Relaxed surfaces of V12Ga4Cu3AlN4 (R3)

Miller indices refer to the conventional cell with roughly a = 9.2 Å, c = 11.2 Å. A slab's termination, or an adsorbate's site, needn't be the most stable one. Unless it was free, the lattice is the bulk crystal's, which may come from another functional.

A (11-23) slab (4 Al, 12 Cu, 16 Ga, 16 N and 48 V atoms), relaxed in r2SCAN with the first 38 atoms held:
96
Lattice="6.5088 0 0 0.0032 14.5569 0 0 0 27.1694" pbc="T T F"
Ga 1.131 3.365 11.423
V 4.598 6.677 11.404
Al 4.368 0.958 11.612
V 1.332 12.275 11.657
V 4.028 9.371 11.878
N 2.398 10.574 11.878
N 0.796 14.221 11.888
Ga 2.131 7.433 12.033
Ga 0.44 5.627 12.164
V 5.108 3.544 12.399
Cu 2.777 2.296 12.766
V 0.228 1.335 12.879
V 2.959 4.981 12.862
V 5.671 13.497 12.877
V 6.228 8.153 13.1
V 3.473 11.785 13.096
V 2.409 14.183 13.106
Cu 5.999 10.811 13.203
V 1.859 9.597 13.569
Cu 3.687 7.523 13.83
Ga 5.274 5.765 13.984
N 5.646 2.568 14.088
V 0.775 3.771 14.086
N 4.037 13.463 14.069
V 4.595 0.855 14.314
Ga 1.131 12.101 14.333
Al 4.368 9.693 14.523
V 1.329 6.454 14.567
V 4.025 3.549 14.788
N 2.395 4.752 14.788
N 0.792 8.4 14.798
Ga 2.128 1.611 14.944
Ga 0.44 14.362 15.074
V 5.108 12.279 15.309
Cu 2.777 11.031 15.677
V 5.667 7.675 15.788
V 0.228 10.07 15.789
V 2.959 13.716 15.773
V 6.254 5.287 7.546
Cu 6.249 7.846 7.493
V 1.825 6.447 7.866
Ga 5.423 2.846 8.04
Cu 3.696 4.615 8.021
N 5.581 14.214 8.331
V 0.63 0.825 8.419
Ga 1.392 9.242 8.417
Al 4.371 6.856 8.595
V 4.715 12.625 8.628
V 1.338 3.508 8.808
N 2.356 1.843 8.876
V 3.957 0.693 8.972
Ga 2.205 13.22 8.962
N 0.818 5.425 9.126
Ga 0.435 11.392 9.128
V 5.088 9.37 9.546
Cu 2.815 8.127 9.871
V 5.645 4.757 9.955
V 0.241 7.175 9.961
V 2.956 10.883 10.024
V 3.475 3.009 10.127
V 2.455 5.46 10.22
V 6.188 13.955 10.231
Cu 5.975 2.095 10.294
V 1.828 0.85 10.634
Cu 3.658 13.362 10.917
Ga 5.295 11.575 11.037
N 4.03 4.706 11.158
N 5.65 8.398 11.166
V 0.771 9.584 11.171
V 3.451 5.96 16.018
V 2.398 8.353 16.012
V 6.244 2.351 16.051
Cu 6.006 5.001 16.099
V 1.855 3.768 16.492
Cu 3.748 1.707 16.682
N 4.045 7.68 16.911
N 5.658 11.288 17.049
V 0.785 12.458 16.99
Ga 5.379 14.429 17.052
V 4.612 9.598 17.181
Ga 1.075 6.328 17.296
V 1.386 0.65 17.411
Al 4.409 3.932 17.511
V 3.935 12.249 17.54
N 2.288 13.451 17.734
N 0.876 2.471 17.826
Ga 2.218 10.28 17.953
V 5.099 6.644 18.12
Ga 0.334 8.638 18.217
V 2.9 7.76 18.426
V 0.313 4.11 18.494
V 3.452 0.108 18.647
Cu 2.752 5.188 18.6
V 5.565 1.925 18.687
V 2.594 2.476 18.888
N 4.029 1.552 19.676
